Relaxed structures from a DFT study of N on O's site in a stack of monoclinic HfO2(010) between W(110) electrodes

They can include metastable forms and reference structures, such as a clean host or a free molecule. Learned potentials proposed many of the starting structures, and made any amorphous part.

A periodic cell (Hf56NO111W75), relaxed in r2SCAN:
243
Lattice="10.59 0 0 -1.6816 10.0883 0 0.0803 -0.7164 30.0287" pbc="T T T"
W 5.708 4.901 0.003
W 6.097 7.574 0.032
W 5.511 2.268 0.089
W 8.478 5.542 0.145
W 0.727 6.183 0.052
W 3.285 6.887 0.1
W 3.169 4.259 0.165
W 4.055 0.483 2.17
W 6.787 1.163 2.161
W 9.496 1.836 2.159
W 1.611 2.497 2.195
W 4.319 3.177 2.246
W 7.036 3.859 2.245
W 9.761 4.509 2.213
W 7.298 6.546 2.227
W -0.578 7.219 2.232
W 2.129 7.898 2.241
W 4.841 8.576 2.188
W 7.574 9.234 2.183
W -0.317 9.908 2.177
W 1.856 5.187 2.258
W 4.611 5.876 2.274
W 8.016 0.158 4.408
W 0.13 0.833 4.432
W 2.832 1.508 4.447
W 5.549 2.162 4.436
W 8.27 2.842 4.426
W 6.077 7.567 4.44
W 8.783 8.231 4.44
W 3.608 9.582 4.434
W 0.382 3.515 4.464
W 3.089 4.192 4.495
W 5.812 4.863 4.463
W 8.534 5.542 4.456
W 0.638 6.22 4.478
W 3.348 6.89 4.47
W 0.886 8.918 4.454
W 6.776 1.173 6.634
W 4.865 8.577 6.635
W 4.046 0.509 6.679
W 9.499 1.824 6.65
W 1.587 2.522 6.741
W 4.298 3.188 6.717
W 7.026 3.862 6.652
W 9.761 4.542 6.715
W 1.836 5.189 6.728
W 4.587 5.889 6.682
W 7.319 6.533 6.679
W -0.596 7.218 6.708
W 2.11 7.905 6.692
W 7.55 9.227 6.679
W -0.331 9.92 6.691
W 3.279 6.91 8.746
W 8.372 2.823 8.773
W 3.62 9.588 8.799
W 7.95 0.119 8.892
W -0.021 0.862 8.945
W 5.615 2.138 8.889
W 3.131 4.243 8.905
W 5.853 4.859 8.857
W 6.045 7.531 8.888
W 8.752 8.232 8.947
W 0.779 8.967 8.899
W 2.782 1.55 8.96
W 8.469 5.52 8.974
W 0.548 6.276 9.02
W 0.393 3.591 9.097
N 9.81 2.328 10.374
O 2.226 3.067 10.414
O 2.645 0.135 10.64
O 4.546 4.756 10.571
O 3.588 9.548 10.81
O 7.886 0.114 10.867
O 5.533 7.507 10.869
O 5.878 2.294 10.965
Hf 7.255 8.559 11.435
Hf 8.187 3.314 11.529
Hf 3.989 2.923 11.585
Hf 1.965 8.649 11.561
Hf 0.984 0.774 11.842
Hf 0.28 5.737 11.962
Hf 5.533 5.859 12.04
Hf 6.33 0.565 12.131
O 1.92 6.864 12.552
O 7.245 6.856 12.633
O 2.657 1.786 12.67
O 7.88 1.829 12.838
O 9.37 4.423 12.797
O 8.533 9.542 12.827
O 4.1 4.405 13.046
O 6.737 4.385 13.007
O 0.54 9.415 13.035
O 1.358 4.495 13.137
O 5.882 9.374 13.249
O 3.177 9.474 13.207
O 5.157 1.927 13.285
O -0.725 6.871 13.309
O 0.07 1.846 13.356
O 4.532 6.856 13.463
Hf 8.164 5.757 14.046
Hf 8.993 0.715 14.133
Hf 2.809 5.757 14.094
Hf 3.582 0.745 14.172
Hf 0.172 3.499 14.537
Hf -0.71 8.54 14.516
Hf 5.435 3.555 14.59
Hf 4.558 8.551 14.648
O 9.028 2.455 15.235
O 2.809 7.48 15.243
O 8.142 7.504 15.16
O 3.718 2.47 15.281
O 2.366 -0.162 15.597
O 10.348 -0.154 15.615
O 1.587 4.896 15.631
O 6.869 4.902 15.551
O 9.525 4.909 15.583
O 5.019 -0.134 15.737
O 7.701 -0.129 15.666
O 4.22 4.912 15.677
O 1.068 2.442 16.004
O 6.36 2.428 15.986
O 0.182 7.494 16.007
O 5.494 7.496 16.081
Hf 2.775 3.521 16.739
Hf 8.073 3.504 16.681
Hf 7.238 8.544 16.699
Hf 1.917 8.554 16.735
Hf 0.184 5.763 17.129
Hf 1.011 0.728 17.152
Hf 6.323 0.725 17.175
Hf 5.477 5.774 17.177
O 2.736 1.769 17.818
O 8.045 1.792 17.813
O 1.902 6.824 17.827
O 7.232 6.808 17.794
O 9.34 4.39 18.141
O 4.035 4.398 18.207
O 6.685 4.368 18.234
O 3.198 9.419 18.225
O 8.498 9.43 18.158
O 1.389 4.381 18.272
O 0.545 9.421 18.25
O 5.855 9.417 18.269
O 0.098 1.784 18.624
O 5.389 1.795 18.631
O -0.72 6.81 18.628
O 4.561 6.822 18.654
Hf 3.66 0.742 19.315
Hf 8.947 0.728 19.303
Hf 2.811 5.786 19.329
Hf 8.119 5.752 19.294
Hf 0.098 3.515 19.744
Hf 5.387 3.528 19.745
Hf -0.724 8.535 19.734
Hf 4.566 8.569 19.761
O 3.644 2.486 20.39
O 8.937 2.476 20.377
O 2.833 7.507 20.442
O 8.131 7.486 20.382
O 6.813 4.907 20.741
O 10.312 -0.153 20.837
O 2.378 -0.15 20.762
O 7.661 -0.14 20.761
O 1.521 4.925 20.785
O 5.016 -0.129 20.878
O 4.167 4.9 20.902
O 9.463 4.9 20.869
O 1.007 2.466 21.208
O 6.283 2.455 21.214
O 0.187 7.507 21.234
O 5.494 7.478 21.207
Hf 2.72 3.534 21.912
Hf 7.997 3.519 21.881
Hf 7.205 8.537 21.867
Hf 1.908 8.584 21.919
Hf 1.014 0.71 22.306
Hf 6.256 0.767 22.369
Hf 0.156 5.78 22.36
Hf 5.423 5.793 22.381
O 2.742 1.788 22.942
O 8.021 1.764 22.955
O 7.18 6.84 23.052
O 1.874 6.88 23.084
O 5.82 9.352 23.315
O 1.342 4.38 23.441
O 6.609 4.352 23.35
O 9.276 4.359 23.398
O 8.516 9.341 23.372
O 0.542 9.445 23.432
O 3.181 9.46 23.401
O 3.947 4.444 23.454
O 0.106 1.736 23.769
O -0.711 6.819 23.85
O 5.351 1.866 23.87
O 4.489 6.854 23.853
Hf 8.908 0.619 24.366
Hf 3.585 0.808 24.525
Hf 8.099 5.732 24.463
Hf 2.746 5.8 24.542
Hf -0.012 3.422 24.934
Hf 4.557 8.658 24.909
Hf 5.275 3.593 24.993
Hf -0.654 8.598 25.007
O 7.366 0.142 25.617
O 9.074 2.168 25.62
O 3.466 2.552 25.642
O 6.674 5.003 25.728
O 2.372 -0.109 25.92
O 4.94 -0.028 25.94
O 1.304 4.954 25.92
O 8.585 7.185 25.897
O 3.079 7.416 25.95
O 10.122 -0.394 26.092
O 9.247 4.628 26.133
O 3.948 4.949 26.227
O 5.827 7.607 26.304
O 0.522 7.585 26.423
O 0.839 2.411 26.515
O 6.119 2.678 26.602
Hf 2.433 3.607 27.089
Hf 1.964 8.908 27.164
Hf -0.229 5.958 27.317
Hf 6.402 0.759 27.381
Hf 9.915 1.253 27.385
Hf 7.48 4.097 27.371
Hf 7.488 8.096 27.364
Hf 4.494 6.59 27.496
O 8.225 -0.264 27.91
O 8.193 2.192 27.914
O 3.991 8.743 27.889
O 8.497 6.011 28.231
O 0.598 4.349 28.34
O 5.981 5.296 28.26
O 4.48 0.858 28.426
O 2.306 2.421 28.77
W 8.127 -0.582 29.944
W 2.965 0.717 29.879
W 8.334 2.217 29.945
W 3.695 8.726 29.892
W 0.288 0.01 29.983
W 0.486 2.726 29.956
W 8.916 7.457 29.971
W 0.987 8.161 29.979

A periodic cell (Hf56NO111W75), relaxed in r2SCAN:
243
Lattice="10.59 0 0 -1.6816 10.0883 0 0.0803 -0.7164 30.0287" pbc="T T T"
W 5.822 4.96 0.015
W 5.627 2.322 0.109
W 8.587 5.616 0.134
W 0.827 6.23 0.069
W 3.394 6.942 0.129
W 6.182 7.626 0.055
W 3.282 4.308 0.178
W 4.177 0.542 2.192
W 6.905 1.222 2.171
W 9.611 1.896 2.172
W 1.726 2.555 2.208
W -0.714 4.574 2.208
W 7.424 6.612 2.236
W 4.961 8.635 2.202
W 7.691 9.296 2.204
W -0.198 9.97 2.199
W 4.438 3.239 2.255
W 7.16 3.92 2.254
W 1.974 5.244 2.272
W 4.734 5.93 2.292
W -0.463 7.283 2.253
W 2.247 7.955 2.262
W 8.145 0.223 4.428
W 0.258 0.897 4.441
W 8.401 2.909 4.441
W 3.744 9.648 4.446
W 2.963 1.568 4.458
W 5.684 2.228 4.459
W 0.509 3.577 4.473
W 3.223 4.252 4.498
W 5.944 4.923 4.47
W 8.662 5.602 4.474
W 0.765 6.275 4.494
W 3.483 6.955 4.488
W 6.208 7.626 4.45
W 8.914 8.297 4.453
W 1.017 8.974 4.471
W 1.48 -0.106 6.693
W 4.178 0.573 6.691
W 6.922 1.233 6.656
W 9.637 1.896 6.67
W 1.739 2.6 6.734
W 4.447 3.252 6.728
W 7.181 3.924 6.699
W 1.985 5.254 6.737
W 4.725 5.946 6.682
W 7.464 6.606 6.683
W -0.459 7.28 6.742
W 2.268 7.974 6.695
W 5.005 8.65 6.662
W 7.685 9.292 6.678
W -0.687 4.601 6.753
W 0.158 0.872 8.843
W 8.449 2.88 8.793
W 3.461 6.97 8.786
W 6.214 7.567 8.829
W 3.76 9.672 8.799
W 5.723 2.181 8.93
W 3.286 4.316 8.906
W 6.01 4.908 8.888
W 0.815 6.384 8.943
W 0.931 9.037 8.892
W 8.159 0.237 8.964
W 2.901 1.616 8.967
W 8.905 8.25 9.03
W 0.509 3.619 9.138
W 8.663 5.583 9.059
O 2.272 3.197 10.388
N 9.441 4.049 10.36
O 4.627 4.716 10.567
O 2.763 0.178 10.672
O 5.545 7.437 10.776
O 3.654 9.348 10.795
O 7.921 0.016 10.918
O 5.866 2.324 11.021
Hf 7.275 8.471 11.449
Hf 1.943 8.568 11.549
Hf 3.934 2.898 11.615
Hf 7.805 3.413 11.574
Hf 1.004 0.641 11.872
Hf -0.038 5.541 11.866
Hf 6.293 0.51 12.079
Hf 5.388 5.9 12.059
O 1.706 6.747 12.404
O 2.575 1.767 12.685
O 7.095 6.837 12.713
O 7.825 1.808 12.783
O 8.491 9.45 12.871
O 9.128 4.335 12.972
O 3.928 4.398 13.036
O 6.531 4.391 13.022
O 0.503 9.33 13.025
O 1.146 4.431 13.072
O 3.11 9.47 13.168
O -0.028 1.791 13.266
O 5.081 1.898 13.284
O -0.849 6.787 13.304
O 5.792 9.351 13.266
O 4.307 6.889 13.387
Hf 2.596 5.744 13.999
Hf 8.909 0.673 14.101
Hf 8.036 5.728 14.112
Hf 3.513 0.701 14.165
Hf 0.028 3.446 14.504
Hf -0.799 8.473 14.504
Hf 5.295 3.519 14.614
Hf 4.448 8.526 14.641
O 8.925 2.387 15.231
O 2.661 7.462 15.183
O 8.071 7.467 15.202
O 3.623 2.42 15.283
O 2.275 -0.207 15.575
O 10.26 -0.192 15.6
O 1.458 4.853 15.572
O 6.749 4.854 15.568
O 9.404 4.853 15.631
O 4.927 -0.172 15.723
O 7.609 -0.164 15.669
O 4.094 4.885 15.669
O 0.971 2.399 15.975
O 6.26 2.393 15.987
O 0.086 7.446 16.012
O 5.397 7.448 16.044
Hf 2.664 3.5 16.713
Hf 7.982 3.457 16.688
Hf 1.82 8.508 16.723
Hf 7.145 8.522 16.701
Hf 0.927 0.693 17.127
Hf 0.089 5.715 17.124
Hf 6.24 0.684 17.166
Hf 5.379 5.733 17.164
O 2.653 1.74 17.798
O 7.961 1.752 17.815
O 1.83 6.775 17.803
O 7.134 6.774 17.79
O 8.42 9.397 18.149
O 1.304 4.342 18.248
O 6.601 4.331 18.225
O 9.253 4.345 18.16
O 3.95 4.357 18.195
O 0.465 9.386 18.234
O 3.118 9.383 18.207
O 5.775 9.379 18.266
O 0.025 1.75 18.612
O 5.315 1.755 18.626
O -0.795 6.772 18.623
O 4.483 6.788 18.644
Hf 3.582 0.713 19.291
Hf 8.88 0.694 19.297
Hf 2.739 5.75 19.312
Hf 8.038 5.725 19.282
Hf 0.027 3.476 19.738
Hf 5.32 3.488 19.737
Hf -0.789 8.5 19.728
Hf 4.494 8.534 19.752
O 8.879 2.438 20.374
O 3.578 2.451 20.377
O 2.762 7.473 20.421
O 8.063 7.464 20.365
O 2.317 -0.182 20.748
O 6.749 4.872 20.729
O 7.6 -0.169 20.756
O 10.256 -0.181 20.831
O 1.462 4.884 20.767
O 4.954 -0.163 20.871
O 4.106 4.866 20.894
O 9.4 4.867 20.872
O 0.95 2.436 21.207
O 6.231 2.42 21.205
O 0.131 7.474 21.227
O 5.426 7.456 21.203
Hf 2.67 3.498 21.907
Hf 7.948 3.49 21.877
Hf 7.153 8.516 21.86
Hf 1.858 8.553 21.907
Hf 0.97 0.683 22.299
Hf 0.119 5.737 22.343
Hf 6.221 0.725 22.352
Hf 5.374 5.761 22.358
O 7.988 1.732 22.947
O 2.712 1.752 22.934
O 7.151 6.79 22.991
O 1.857 6.841 23.061
O 6.56 4.317 23.327
O 5.789 9.324 23.317
O 1.31 4.348 23.433
O 9.243 4.316 23.404
O 3.914 4.407 23.449
O 8.479 9.327 23.36
O 0.505 9.412 23.415
O 3.147 9.42 23.396
O 0.091 1.717 23.785
O -0.709 6.77 23.846
O 5.334 1.821 23.864
O 4.473 6.819 23.864
Hf 8.887 0.616 24.373
Hf 8.055 5.718 24.429
Hf 3.566 0.764 24.515
Hf 2.723 5.772 24.528
Hf -0.035 3.411 24.944
Hf 4.537 8.63 24.91
Hf 5.262 3.554 24.97
Hf -0.693 8.558 24.971
O 7.36 0.107 25.618
O 9.049 2.176 25.625
O 3.47 2.508 25.629
O 6.667 4.95 25.702
O 8.391 7.272 25.688
O 2.369 -0.172 25.909
O 4.922 -0.064 25.95
O 1.31 4.92 25.913
O 3.042 7.376 25.958
O 10.14 -0.378 26.1
O 9.237 4.663 26.202
O 3.955 4.917 26.233
O 5.789 7.601 26.321
O 0.431 7.537 26.449
O 0.842 2.4 26.519
O 6.129 2.643 26.592
Hf 2.464 3.574 27.075
Hf 1.942 8.836 27.145
Hf 7.468 4.04 27.346
Hf 7.494 8.107 27.302
Hf 6.418 0.726 27.387
Hf 9.94 1.239 27.418
Hf -0.157 5.886 27.4
Hf 4.502 6.552 27.512
O 8.246 -0.253 27.914
O 8.222 2.184 27.931
O 3.993 8.728 27.89
O 6.098 5.375 28.242
O 8.604 6.43 28.164
O 0.759 4.315 28.365
O 4.587 0.908 28.478
O 2.427 2.438 28.784
W 8.22 -0.538 29.937
W 3.068 0.766 29.905
W 3.783 8.779 29.892
W 0.373 0.077 30.007
W 8.44 2.283 29.954
W 0.588 2.783 29.956
W 9.021 7.536 29.988
W 1.083 8.207 30.024

A periodic cell (Hf56NO111W75), relaxed in r2SCAN:
243
Lattice="10.59 0 0 -1.6816 10.0883 0 0.0803 -0.7164 30.0287" pbc="T T T"
W 5.817 5.024 0.019
W 0.99 8.984 0.006
W 5.634 2.392 0.113
W 8.586 5.686 0.128
W 0.824 6.293 0.066
W 3.39 7.012 0.143
W 6.17 7.691 0.064
W 3.278 4.374 0.181
W 1.47 -0.044 2.213
W 4.165 0.614 2.203
W 6.896 1.297 2.175
W 9.6 1.97 2.181
W 1.715 2.629 2.219
W -0.722 4.65 2.208
W 7.414 6.69 2.236
W 4.952 8.713 2.207
W 7.68 9.372 2.211
W 4.428 3.311 2.255
W 7.153 3.998 2.256
W 1.962 5.318 2.274
W 4.721 6.007 2.298
W -0.474 7.361 2.257
W 2.235 8.029 2.272
W 8.135 0.305 4.441
W 8.391 2.989 4.441
W 0.241 0.978 4.459
W 2.947 1.647 4.466
W 5.668 2.306 4.46
W 0.497 3.657 4.475
W 3.205 4.336 4.503
W 5.927 5.006 4.462
W 8.652 5.688 4.476
W 0.753 6.362 4.499
W 3.469 7.04 4.49
W 6.196 7.708 4.458
W 8.899 8.383 4.462
W 1.003 9.059 4.487
W 3.731 9.727 4.455
W 1.468 -0.017 6.712
W 4.16 0.66 6.71
W 6.902 1.319 6.655
W 9.617 1.996 6.705
W 1.701 2.69 6.744
W 4.414 3.334 6.717
W 7.149 4.01 6.665
W -0.714 4.704 6.741
W 1.968 5.352 6.735
W 4.712 6.034 6.693
W 7.448 6.706 6.673
W 2.253 8.066 6.711
W 4.995 8.736 6.671
W 7.675 9.391 6.712
W -0.472 7.377 6.751
W 8.352 3.034 8.787
W 5.963 4.983 8.796
W 3.454 7.051 8.807
W 3.792 9.733 8.808
W 5.691 2.26 8.929
W 3.261 4.411 8.936
W 6.229 7.66 8.87
W 0.904 9.134 8.928
W 8.129 0.35 8.977
W 0.122 1.013 8.956
W 2.833 1.707 8.956
W 8.688 5.673 9.014
W 0.809 6.478 8.954
W 8.894 8.374 9.043
W 0.523 3.709 9.112
N 9.379 4.178 10.323
O 2.24 3.296 10.402
O 4.717 4.654 10.549
O 2.893 0.248 10.705
O 5.546 7.473 10.804
O 3.729 9.377 10.8
O 5.611 2.099 10.928
O 8.062 0.366 11.039
Hf 9.002 2.433 11.513
Hf 2.021 8.54 11.537
Hf 7.212 8.549 11.491
Hf 3.861 2.866 11.633
Hf 1.071 0.516 11.786
Hf -0.009 5.502 11.861
Hf 5.455 5.836 12.061
Hf 6.256 0.588 12.159
O 1.754 6.712 12.38
O 7.21 6.788 12.584
O 2.496 1.736 12.745
O 9.23 4.189 12.943
O 8.52 9.408 12.925
O -0.181 1.809 12.989
O 7.718 1.804 13.025
O 3.939 4.364 13.023
O 0.547 9.231 13.006
O 1.201 4.392 13.056
O 6.498 4.467 13.175
O 5.817 9.268 13.222
O 3.132 9.458 13.185
O 5.035 1.894 13.289
O -0.819 6.697 13.287
O 4.347 6.844 13.361
Hf 8.046 5.603 14.031
Hf 2.63 5.7 13.975
Hf 8.881 0.57 14.178
Hf 3.505 0.667 14.181
Hf 0.06 3.431 14.49
Hf -0.792 8.389 14.475
Hf 5.354 3.499 14.614
Hf 4.463 8.459 14.629
O 2.686 7.41 15.17
O 8.064 7.38 15.155
O 9.043 2.283 15.293
O 3.674 2.358 15.319
O 2.283 -0.275 15.566
O 10.279 -0.277 15.607
O 1.48 4.793 15.557
O 6.813 4.8 15.642
O 9.448 4.777 15.595
O 4.942 -0.233 15.726
O 7.617 -0.242 15.659
O 4.126 4.84 15.662
O 1.039 2.302 15.884
O 6.32 2.323 15.962
O 0.1 7.382 16
O 5.41 7.386 16.044
Hf 2.689 3.443 16.694
Hf 8.02 3.388 16.681
Hf 7.17 8.425 16.689
Hf 1.832 8.456 16.711
Hf 0.938 0.64 17.115
Hf 0.103 5.665 17.117
Hf 6.242 0.636 17.169
Hf 5.405 5.665 17.163
O 2.642 1.697 17.806
O 7.952 1.694 17.83
O 1.842 6.722 17.79
O 7.151 6.72 17.8
O 9.267 4.302 18.148
O 8.425 9.34 18.147
O 1.313 4.287 18.234
O 3.965 4.305 18.188
O 6.621 4.272 18.25
O 0.47 9.336 18.222
O 3.118 9.334 18.209
O 5.779 9.322 18.253
O 0.017 1.71 18.579
O 5.308 1.712 18.612
O -0.783 6.721 18.62
O 4.496 6.734 18.644
Hf 8.885 0.638 19.287
Hf 3.582 0.668 19.285
Hf 2.75 5.701 19.301
Hf 8.05 5.668 19.289
Hf 0.034 3.427 19.725
Hf 5.327 3.443 19.736
Hf -0.787 8.453 19.718
Hf 4.497 8.484 19.74
O 3.585 2.404 20.379
O 8.89 2.389 20.37
O 2.762 7.426 20.413
O 8.069 7.415 20.366
O 2.317 -0.225 20.741
O 7.602 -0.214 20.749
O 6.753 4.833 20.741
O 10.26 -0.226 20.827
O 1.465 4.841 20.758
O 4.957 -0.209 20.868
O 4.111 4.822 20.89
O 9.408 4.818 20.867
O 0.957 2.389 21.193
O 6.241 2.373 21.197
O 0.133 7.433 21.224
O 5.427 7.416 21.201
Hf 7.953 3.445 21.872
Hf 2.671 3.46 21.897
Hf 1.858 8.514 21.895
Hf 7.153 8.476 21.854
Hf 0.968 0.645 22.293
Hf 6.221 0.684 22.346
Hf 0.119 5.7 22.339
Hf 5.374 5.724 22.355
O 2.707 1.717 22.929
O 7.988 1.693 22.944
O 7.147 6.755 22.989
O 1.854 6.806 23.056
O 6.56 4.277 23.326
O 5.787 9.287 23.315
O 1.309 4.311 23.424
O 9.239 4.283 23.404
O 3.911 4.378 23.446
O 8.475 9.295 23.359
O 0.502 9.375 23.409
O 3.139 9.389 23.395
O 0.092 1.685 23.782
O -0.713 6.734 23.846
O 5.33 1.789 23.858
O 4.469 6.79 23.863
Hf 8.884 0.584 24.373
Hf 8.047 5.688 24.427
Hf 3.558 0.735 24.508
Hf 2.718 5.744 24.521
Hf -0.044 3.381 24.935
Hf 4.524 8.606 24.904
Hf 5.256 3.525 24.956
Hf -0.705 8.529 24.961
O 7.344 0.087 25.611
O 9.044 2.15 25.62
O 3.46 2.486 25.618
O 6.646 4.932 25.696
O 8.367 7.256 25.677
O 2.355 -0.197 25.902
O 1.294 4.902 25.898
O 4.906 -0.081 25.954
O 3.029 7.355 25.955
O 10.133 -0.394 26.103
O 9.213 4.646 26.214
O 3.946 4.901 26.235
O 5.769 7.593 26.326
O 0.414 7.512 26.443
O 0.833 2.39 26.526
O 6.114 2.626 26.594
Hf 2.456 3.563 27.056
Hf 1.921 8.807 27.136
Hf 7.435 4.035 27.349
Hf 7.474 8.112 27.289
Hf 6.407 0.713 27.379
Hf 9.928 1.235 27.427
Hf -0.184 5.868 27.396
Hf 4.483 6.544 27.518
O 8.243 -0.233 27.908
O 8.225 2.207 27.935
O 3.974 8.727 27.89
O 6.109 5.421 28.237
O 8.612 6.499 28.177
O 0.782 4.345 28.367
O 4.606 0.923 28.514
O 2.437 2.483 28.793
W 8.213 -0.48 29.941
W 3.064 0.824 29.921
W 3.77 8.853 29.89
W 0.371 0.148 30.022
W 8.443 2.346 29.955
W 0.58 2.848 29.959
W 9.017 7.605 29.989
